Relaxed structures from a DFT study of Cr on Au's site at the coherent twin boundary on (111) in Au (Fm-3m)

They can include metastable forms and reference structures, such as a clean host or a free molecule. Learned potentials proposed many of the starting structures, and made any amorphous part.

A guest at one site (Au167Cr, net moment 4.2 μB), relaxed in r2SCAN:
168
Lattice="8.7494 -5.0515 0 0 10.1029 0 0 0 33.4003" pbc="T T T"
Au 5.833 -3.368 2.352
Au 1.473 -0.816 2.352
Au 4.36 -0.816 2.352
Au 7.291 -0.842 2.352
Au 0.03 1.684 2.352
Cr 2.916 1.684 2.353
Au 5.802 1.684 2.352
Au 1.473 4.183 2.352
Au 4.359 4.183 2.352
Au 7.291 4.21 2.352
Au 0 6.735 2.352
Au 2.916 6.735 2.352
Au 7.294 -4.209 4.729
Au 5.831 -1.682 4.729
Au 8.746 -1.682 4.735
Au 7.288 0.842 4.729
Au 1.472 0.85 4.71
Au 4.361 0.85 4.71
Au 2.916 3.351 4.71
Au 5.836 3.37 4.735
Au 1.459 5.891 4.729
Au 4.374 5.891 4.729
Au 0.002 8.421 4.729
Au 2.916 8.415 4.735
Au 4.376 -2.524 7.125
Au 7.292 -2.527 7.125
Au 2.916 0.002 7.121
Au 5.835 -0.001 7.124
Au 1.46 2.525 7.121
Au 4.373 2.525 7.121
Au 7.29 2.524 7.125
Au 0.002 5.051 7.125
Au 2.916 5.054 7.124
Au 5.831 5.051 7.125
Au 8.748 5.05 7.124
Au 1.457 7.579 7.125
Au 7.29 -4.21 9.52
Au 2.916 -1.684 9.519
Au 5.834 -1.685 9.52
Au 1.458 0.842 9.517
Au 4.375 0.842 9.517
Au 7.292 0.842 9.52
Au 0 3.368 9.519
Au 2.916 3.368 9.517
Au 5.833 3.368 9.519
Au 1.458 5.894 9.52
Au 4.375 5.894 9.52
Au -0.001 8.418 9.52
Au 5.833 -3.368 11.905
Au 1.458 -0.842 11.901
Au 4.375 -0.842 11.901
Au 7.291 -0.842 11.903
Au 0 1.684 11.901
Au 2.916 1.684 11.901
Au 5.833 1.684 11.901
Au 1.458 4.209 11.901
Au 4.374 4.209 11.901
Au 7.291 4.21 11.903
Au 0 6.735 11.905
Au 2.916 6.735 11.903
Au 4.374 -2.525 14.286
Au 7.292 -2.526 14.286
Au 0 0 14.286
Au 2.916 0 14.285
Au 5.833 0 14.286
Au 1.458 2.526 14.285
Au 4.374 2.526 14.285
Au 7.29 2.526 14.286
Au 0 5.051 14.286
Au 2.916 5.051 14.286
Au 5.832 5.051 14.286
Au 1.459 7.578 14.286
Au 7.291 -4.21 16.669
Au 2.916 -1.684 16.67
Au 5.833 -1.684 16.669
Au 1.458 0.842 16.669
Au 4.375 0.842 16.669
Au 7.291 0.842 16.669
Au 0 3.368 16.67
Au 2.916 3.367 16.669
Au 5.833 3.368 16.67
Au 1.458 5.893 16.669
Au 4.375 5.893 16.669
Au 0 8.419 16.669
Au 5.833 -3.368 19.052
Au 1.458 -0.842 19.052
Au 4.375 -0.842 19.052
Au 7.291 -0.842 19.052
Au 0 1.684 19.052
Au 2.916 1.684 19.052
Au 5.833 1.684 19.052
Au 1.458 4.21 19.052
Au 4.374 4.21 19.052
Au 7.291 4.209 19.052
Au 0 6.735 19.052
Au 2.916 6.735 19.052
Au 4.375 -2.526 21.436
Au 7.291 -2.526 21.436
Au 0 0 21.436
Au 2.916 0 21.435
Au 5.833 0 21.436
Au 1.459 2.526 21.435
Au 4.374 2.526 21.435
Au 7.291 2.526 21.436
Au 0 5.051 21.436
Au 2.916 5.052 21.436
Au 5.833 5.051 21.436
Au 1.458 7.577 21.436
Au 7.291 -4.21 23.83
Au 2.916 -1.684 23.83
Au 5.833 -1.684 23.83
Au 1.459 0.842 23.829
Au 4.374 0.842 23.829
Au 7.291 0.842 23.83
Au 0 3.368 23.83
Au 2.916 3.367 23.829
Au 5.833 3.368 23.83
Au 1.458 5.893 23.83
Au 4.375 5.893 23.83
Au 0 8.419 23.83
Au 4.375 -2.525 26.224
Au 7.291 -2.526 26.224
Au 0.001 0.001 26.223
Au 2.916 0 26.225
Au 5.832 0.001 26.223
Au 1.459 2.526 26.225
Au 4.374 2.526 26.225
Au 7.291 2.526 26.224
Au 0 5.051 26.224
Au 2.916 5.05 26.223
Au 5.833 5.051 26.224
Au 1.458 7.577 26.224
Au 5.833 -3.368 28.607
Au 1.459 -0.842 28.608
Au 4.374 -0.842 28.608
Au 7.289 -0.841 28.604
Au 0 1.684 28.608
Au 2.916 1.684 28.61
Au 5.833 1.684 28.608
Au 1.458 4.209 28.608
Au 4.375 4.209 28.608
Au 7.293 4.211 28.604
Au 0 6.735 28.607
Au 2.916 6.733 28.604
Au 7.292 -4.208 30.99
Au 2.916 -1.685 30.991
Au 5.832 -1.684 30.99
Au 1.46 0.843 30.994
Au 4.373 0.843 30.994
Au 7.291 0.843 30.99
Au -0.001 3.368 30.991
Au 2.916 3.366 30.994
Au 5.834 3.368 30.991
Au 1.458 5.892 30.99
Au 4.375 5.892 30.99
Au 0.001 8.419 30.99
Au 4.374 -2.523 33.375
Au 7.294 -2.526 33.375
Au 2.916 0.016 33.395
Au 5.837 -0.002 33.369
Au 1.472 2.518 33.395
Au 4.361 2.518 33.395
Au 7.288 2.525 33.375
Au 0.002 5.049 33.375
Au 5.831 5.049 33.375
Au 8.746 5.049 33.369
Au 2.916 5.056 33.369
Au 1.459 7.58 33.375

A guest at one site (Au167Cr, net moment 4.3 μB), relaxed in r2SCAN:
168
Lattice="8.7494 -5.0515 0 0 10.1029 0 0 0 33.4003" pbc="T T T"
Au 5.832 -3.367 2.356
Au 1.457 -0.841 2.36
Au 4.373 -0.841 2.356
Au 7.291 -0.844 2.356
Au 0 1.682 2.36
Au 2.917 1.684 2.356
Au 5.835 1.685 2.356
Au 1.459 4.208 2.356
Au 4.376 4.211 2.356
Au 7.293 4.21 2.36
Au 0 6.734 2.356
Au 2.915 6.736 2.356
Au 2.919 -1.685 4.737
Au 5.833 -1.686 4.739
Au 4.373 0.842 4.739
Au 7.292 0.843 4.739
Au 0 3.37 4.737
Au 2.916 3.366 4.739
Au 5.831 3.366 4.737
Au 1.457 5.895 4.739
Au 4.377 5.894 4.739
Au 7.305 -4.218 4.761
Au 1.444 0.834 4.761
Au 0 8.436 4.761
Au 7.309 -2.552 7.128
Au 4.377 -2.527 7.128
Cr 0 0 7.128
Au 2.885 -0.002 7.128
Au 5.833 0 7.128
Au 1.441 2.5 7.128
Au 4.372 2.524 7.128
Au 7.305 2.554 7.128
Au 5.864 5.049 7.128
Au 0 5.054 7.128
Au 2.916 5.051 7.128
Au 1.445 7.606 7.128
Au 7.305 -4.218 9.496
Au 2.919 -1.685 9.52
Au 5.833 -1.686 9.517
Au 1.444 0.834 9.496
Au 4.373 0.842 9.517
Au 7.292 0.843 9.517
Au 0 3.37 9.52
Au 2.916 3.366 9.517
Au 5.831 3.366 9.52
Au 1.457 5.895 9.517
Au 4.377 5.894 9.517
Au 0 8.436 9.496
Au 5.832 -3.367 11.9
Au 1.457 -0.841 11.897
Au 4.373 -0.841 11.901
Au 7.291 -0.844 11.901
Au 0 1.682 11.897
Au 2.917 1.684 11.9
Au 5.835 1.685 11.901
Au 1.459 4.208 11.901
Au 4.376 4.211 11.901
Au 7.293 4.21 11.897
Au 0 6.734 11.9
Au 2.915 6.736 11.901
Au 4.373 -2.525 14.287
Au 7.291 -2.526 14.283
Au 0 0 14.281
Au 2.916 0.001 14.283
Au 5.833 0 14.283
Au 1.459 2.525 14.283
Au 4.377 2.527 14.287
Au 7.292 2.526 14.283
Au 0 5.049 14.287
Au 2.916 5.051 14.283
Au 5.833 5.052 14.283
Au 1.458 7.577 14.283
Au 7.292 -4.21 16.666
Au 2.915 -1.683 16.668
Au 5.833 -1.684 16.667
Au 1.458 0.842 16.666
Au 4.374 0.842 16.667
Au 7.291 0.842 16.667
Au 0 3.366 16.668
Au 2.916 3.367 16.667
Au 5.834 3.368 16.668
Au 1.458 5.894 16.667
Au 4.375 5.893 16.667
Au 0 8.42 16.666
Au 5.833 -3.368 19.05
Au 1.458 -0.842 19.051
Au 4.375 -0.842 19.05
Au 7.291 -0.842 19.05
Au 0 1.683 19.051
Au 2.916 1.684 19.05
Au 5.833 1.684 19.05
Au 1.458 4.21 19.05
Au 4.375 4.209 19.05
Au 7.292 4.21 19.051
Au 0 6.735 19.05
Au 2.917 6.735 19.05
Au 4.375 -2.526 21.435
Au 7.291 -2.525 21.434
Au 0 0 21.435
Au 2.917 0 21.434
Au 5.833 0 21.433
Au 1.458 2.526 21.434
Au 4.374 2.525 21.435
Au 7.291 2.526 21.434
Au 0 5.052 21.435
Au 2.916 5.051 21.433
Au 5.833 5.051 21.434
Au 1.459 7.577 21.434
Au 7.291 -4.209 23.828
Au 2.916 -1.684 23.828
Au 5.834 -1.684 23.828
Au 1.458 0.842 23.828
Au 4.375 0.841 23.828
Au 7.291 0.842 23.828
Au 0 3.367 23.828
Au 2.916 3.368 23.828
Au 5.833 3.368 23.828
Au 1.459 5.894 23.828
Au 4.375 5.893 23.828
Au 0 8.419 23.828
Au 4.375 -2.526 26.222
Au 7.291 -2.525 26.223
Au 0 0 26.222
Au 2.917 0 26.223
Au 5.833 0 26.224
Au 1.458 2.526 26.223
Au 4.374 2.525 26.222
Au 7.291 2.526 26.223
Au 0 5.052 26.222
Au 2.916 5.051 26.224
Au 5.833 5.051 26.223
Au 1.459 7.577 26.223
Au 5.833 -3.368 28.606
Au 1.458 -0.842 28.606
Au 4.375 -0.842 28.606
Au 7.291 -0.842 28.606
Au 0 1.683 28.606
Au 2.916 1.684 28.606
Au 5.833 1.684 28.606
Au 1.458 4.21 28.606
Au 4.375 4.209 28.606
Au 7.292 4.21 28.606
Au 0 6.735 28.606
Au 2.917 6.735 28.606
Au 7.292 -4.21 30.991
Au 2.915 -1.683 30.989
Au 5.833 -1.684 30.99
Au 1.458 0.842 30.991
Au 4.374 0.842 30.99
Au 7.291 0.842 30.99
Au 0 3.366 30.989
Au 2.916 3.367 30.99
Au 5.834 3.368 30.989
Au 1.458 5.894 30.99
Au 4.375 5.893 30.99
Au 0 8.42 30.991
Au 4.373 -2.525 33.37
Au 7.291 -2.526 33.374
Au 0 0 33.376
Au 2.916 0.001 33.374
Au 5.833 0 33.373
Au 1.459 2.525 33.374
Au 4.377 2.527 33.37
Au 7.292 2.526 33.374
Au 0 5.049 33.37
Au 2.916 5.051 33.373
Au 5.833 5.052 33.374
Au 1.458 7.577 33.374

A guest at one site (Au167Cr, net moment 4.2 μB), relaxed in r2SCAN:
168
Lattice="8.7494 -5.0515 0 0 10.1029 0 0 0 33.4003" pbc="T T T"
Au 5.836 -3.369 2.358
Au 1.458 -0.825 2.379
Au 4.379 -0.844 2.352
Au 7.294 -0.845 2.358
Au 0.015 1.675 2.379
Au 2.902 1.675 2.379
Au 5.829 1.683 2.358
Au 1.458 4.215 2.352
Au 4.372 4.207 2.358
Au 7.287 4.207 2.352
Au 0.001 6.739 2.358
Au 2.916 6.739 2.358
Au 7.322 -4.209 4.735
Au 2.901 -1.657 4.735
Au 5.834 -1.684 4.735
Cr 1.458 0.842 4.737
Au 4.343 0.842 4.735
Au 7.291 0.842 4.733
Au 0.016 3.341 4.735
Au 2.901 3.341 4.735
Au 5.832 3.367 4.735
Au 1.458 5.894 4.735
Au 4.375 5.893 4.733
Au 0.016 8.446 4.735
Au 4.371 -2.524 7.12
Au 7.286 -2.523 7.132
Au 0.014 0.008 7.101
Au 2.902 0.008 7.101
Au 5.829 0.002 7.12
Au 1.458 2.51 7.101
Au 4.38 2.529 7.132
Au 7.295 2.528 7.12
Au 0 5.047 7.12
Au 2.916 5.047 7.12
Au 5.837 5.054 7.12
Au 1.458 7.571 7.132
Au 2.918 -1.683 9.518
Au 5.832 -1.683 9.516
Au 1.458 0.842 9.512
Au 4.374 0.84 9.518
Au 7.291 0.842 9.515
Au 0.002 3.368 9.518
Au 2.915 3.368 9.518
Au 5.834 3.368 9.516
Au 8.748 3.369 9.518
Au 1.458 5.892 9.516
Au 4.375 5.893 9.515
Au 7.291 5.892 9.518
Au 5.831 -3.366 11.901
Au 1.458 -0.842 11.898
Au 4.374 -0.842 11.901
Au 7.289 -0.841 11.901
Au 0 1.684 11.898
Au 2.916 1.684 11.898
Au 5.835 1.685 11.901
Au 1.458 4.209 11.901
Au 4.377 4.21 11.901
Au 7.292 4.21 11.901
Au 0.001 6.733 11.901
Au 2.916 6.733 11.901
Au 4.373 -2.525 14.285
Au 7.291 -2.526 14.283
Au 0 0 14.283
Au 2.916 0 14.283
Au 5.832 0.001 14.285
Au 1.458 2.525 14.283
Au 4.374 2.526 14.283
Au 7.292 2.526 14.285
Au 0 5.05 14.285
Au 2.917 5.05 14.285
Au 5.834 5.052 14.285
Au 1.458 7.578 14.283
Au 7.292 -4.209 16.668
Au 2.916 -1.683 16.668
Au 5.833 -1.684 16.667
Au 1.458 0.842 16.667
Au 4.374 0.842 16.668
Au 7.291 0.842 16.668
Au 0 3.367 16.668
Au 2.916 3.367 16.668
Au 5.833 3.367 16.667
Au 1.458 5.894 16.667
Au 4.375 5.893 16.668
Au 0 8.419 16.668
Au 5.833 -3.367 19.051
Au 1.458 -0.841 19.052
Au 4.375 -0.842 19.051
Au 7.291 -0.842 19.051
Au 0.001 1.683 19.052
Au 2.916 1.683 19.052
Au 5.833 1.684 19.051
Au 1.458 4.21 19.051
Au 4.375 4.209 19.051
Au 7.291 4.209 19.051
Au 0 6.735 19.051
Au 2.916 6.735 19.051
Au 4.374 -2.526 21.435
Au 7.291 -2.526 21.435
Au -0.001 0 21.435
Au 2.917 0 21.435
Au 5.833 0 21.435
Au 1.458 2.526 21.435
Au 4.375 2.526 21.435
Au 7.292 2.525 21.435
Au 0 5.051 21.435
Au 2.917 5.051 21.435
Au 5.833 5.052 21.435
Au 1.458 7.577 21.435
Au 7.291 -4.21 23.83
Au 2.917 -1.684 23.83
Au 5.833 -1.684 23.829
Au 1.458 0.842 23.828
Au 4.375 0.842 23.83
Au 7.291 0.842 23.83
Au 0 3.368 23.83
Au 2.916 3.368 23.83
Au 5.833 3.367 23.829
Au 1.458 5.894 23.829
Au 4.375 5.893 23.83
Au 0 8.419 23.83
Au 4.375 -2.526 26.224
Au 7.291 -2.526 26.224
Au 0.001 0 26.224
Au 2.916 0 26.224
Au 5.833 0 26.224
Au 1.458 2.525 26.224
Au 4.374 2.526 26.224
Au 7.291 2.526 26.224
Au 0 5.052 26.224
Au 2.916 5.052 26.224
Au 5.833 5.051 26.224
Au 1.458 7.578 26.224
Au 5.833 -3.368 28.607
Au 1.458 -0.841 28.609
Au 4.373 -0.841 28.607
Au 7.291 -0.842 28.607
Au 0 1.684 28.609
Au 2.916 1.684 28.609
Au 5.833 1.684 28.607
Au 1.458 4.208 28.607
Au 4.374 4.209 28.607
Au 7.293 4.21 28.607
Au 0 6.736 28.607
Au 2.916 6.736 28.607
Au 7.291 -4.209 30.992
Au 2.916 -1.684 30.992
Au 5.831 -1.683 30.988
Au 1.458 0.842 30.994
Au 4.374 0.843 30.992
Au 7.291 0.842 30.99
Au 0 3.367 30.992
Au 2.917 3.367 30.992
Au 5.835 3.369 30.988
Au 1.458 5.891 30.988
Au 4.375 5.893 30.99
Au 0.001 8.419 30.992
Au 4.373 -2.526 33.373
Au 7.29 -2.525 33.374
Au 0.002 0.001 33.378
Au 2.915 0.001 33.378
Au 5.832 0.001 33.373
Au 1.458 2.524 33.378
Au 4.376 2.526 33.374
Au 7.292 2.526 33.373
Au -0.001 5.05 33.373
Au 2.917 5.05 33.373
Au 5.833 5.053 33.373
Au 1.458 7.576 33.374

A guest at one site (Au167Cr, net moment 4.2 μB), relaxed in r2SCAN:
168
Lattice="8.7494 -5.0515 0 0 10.1029 0 0 0 33.4003" pbc="T T T"
Au 1.444 -0.834 2.326
Au 4.371 -0.841 2.346
Au 7.292 -0.845 2.346
Au 0 1.667 2.326
Au 5.835 1.686 2.346
Au 1.457 4.206 2.346
Au 4.378 4.211 2.346
Au 7.306 4.218 2.326
Au 2.914 6.738 2.346
Au 5.829 -3.365 2.353
Au 2.921 1.686 2.353
Au 0 6.73 2.353
Au 7.293 -4.211 4.726
Au 2.918 -1.684 4.73
Au 5.834 -1.684 4.731
Au 1.457 0.841 4.726
Au 4.374 0.841 4.731
Au 7.29 0.843 4.731
Au 0 3.369 4.73
Au 2.915 3.368 4.731
Au 5.832 3.367 4.73
Au 1.459 5.894 4.731
Au 4.375 5.892 4.731
Au 0 8.421 4.726
Au 4.378 -2.527 7.128
Au 7.292 -2.525 7.123
Au 0 0 7.121
Au 2.916 -0.001 7.123
Au 5.833 0 7.125
Au 1.457 2.526 7.123
Au 4.372 2.524 7.128
Au 7.29 2.526 7.123
Au 0 5.055 7.128
Au 2.916 5.051 7.125
Au 5.833 5.05 7.123
Au 1.459 7.578 7.123
Au 7.292 -4.21 9.517
Au 2.917 -1.684 9.518
Au 5.834 -1.684 9.52
Au 1.458 0.842 9.517
Au 4.374 0.841 9.52
Au 7.291 0.843 9.52
Au 0 3.368 9.518
Au 2.915 3.367 9.52
Au 5.833 3.367 9.518
Au 1.459 5.895 9.52
Au 4.376 5.892 9.52
Au 0 8.42 9.517
Au 5.833 -3.368 11.903
Au 1.458 -0.842 11.902
Au 4.374 -0.843 11.903
Au 7.292 -0.842 11.903
Au 0 1.684 11.902
Au 2.916 1.684 11.903
Au 5.833 1.684 11.903
Au 1.458 4.21 11.903
Au 4.375 4.209 11.903
Au 7.291 4.21 11.902
Au 0 6.736 11.903
Au 2.917 6.736 11.903
Au 4.375 -2.526 14.287
Au 7.291 -2.526 14.286
Au 0 0 14.286
Au 2.917 0 14.286
Au 5.833 0 14.285
Au 1.458 2.526 14.286
Au 4.374 2.526 14.287
Au 7.291 2.526 14.286
Au 0 5.052 14.287
Au 2.916 5.051 14.285
Au 5.833 5.051 14.286
Au 1.458 7.577 14.286
Au 7.291 -4.21 16.669
Au 2.916 -1.684 16.67
Au 5.833 -1.683 16.67
Au 1.458 0.842 16.669
Au 4.375 0.841 16.67
Au 7.291 0.842 16.67
Au 0 3.367 16.67
Au 2.916 3.368 16.67
Au 5.833 3.368 16.67
Au 1.459 5.894 16.67
Au 4.375 5.893 16.67
Au 0 8.419 16.669
Au 5.832 -3.367 19.053
Au 1.458 -0.842 19.054
Au 4.375 -0.842 19.054
Au 7.291 -0.842 19.054
Au 0 1.683 19.054
Au 2.917 1.684 19.053
Au 5.833 1.684 19.054
Au 1.458 4.209 19.054
Au 4.375 4.209 19.054
Au 7.292 4.21 19.054
Au 0 6.735 19.053
Au 2.916 6.736 19.054
Au 4.375 -2.526 21.437
Au 7.291 -2.526 21.436
Au 0 0 21.438
Au 2.916 0 21.436
Au 5.833 0 21.437
Au 1.458 2.525 21.436
Au 4.375 2.526 21.437
Au 7.292 2.526 21.436
Au 0 5.051 21.437
Au 2.916 5.051 21.437
Au 5.833 5.052 21.436
Au 1.458 7.577 21.436
Au 7.292 -4.21 23.833
Au 2.915 -1.683 23.831
Au 5.833 -1.684 23.831
Au 1.458 0.842 23.833
Au 4.375 0.842 23.831
Au 7.291 0.842 23.831
Au 0 3.366 23.831
Au 2.917 3.367 23.831
Au 5.834 3.368 23.831
Au 1.458 5.893 23.831
Au 4.375 5.894 23.831
Au 0 8.42 23.833
Au 4.372 -2.524 26.223
Au 7.291 -2.526 26.227
Au 0 0 26.229
Au 2.916 0.001 26.227
Au 5.833 0 26.225
Au 1.459 2.525 26.227
Au 4.377 2.527 26.223
Au 7.292 2.526 26.227
Au 0 5.049 26.223
Au 2.916 5.051 26.225
Au 5.833 5.052 26.227
Au 1.458 7.577 26.227
Au 5.832 -3.367 28.609
Au 1.457 -0.841 28.613
Au 4.374 -0.841 28.608
Au 7.29 -0.843 28.608
Au 0 1.682 28.613
Au 2.918 1.684 28.609
Au 5.834 1.684 28.608
Au 1.459 4.208 28.608
Au 4.375 4.211 28.608
Au 7.293 4.211 28.613
Au 0 6.734 28.609
Au 2.915 6.735 28.608
Au 7.306 -4.218 31.013
Au 2.921 -1.686 30.987
Au 5.836 -1.686 30.994
Au 1.444 0.833 31.013
Au 4.371 0.841 30.994
Au 7.292 0.845 30.994
Au 0 3.373 30.987
Au 2.914 3.365 30.994
Au 5.828 3.365 30.987
Au 1.457 5.897 30.994
Au 4.378 5.892 30.994
Au 0 8.436 31.013
Au 7.307 -2.553 33.37
Au 4.375 -2.526 33.37
Cr 0 0 33.37
Au 2.885 0 33.37
Au 5.833 0 33.37
Au 1.443 2.499 33.37
Au 4.375 2.526 33.37
Au 7.307 2.553 33.37
Au 0 5.051 33.37
Au 2.916 5.051 33.37
Au 5.864 5.051 33.37
Au 1.443 7.604 33.37
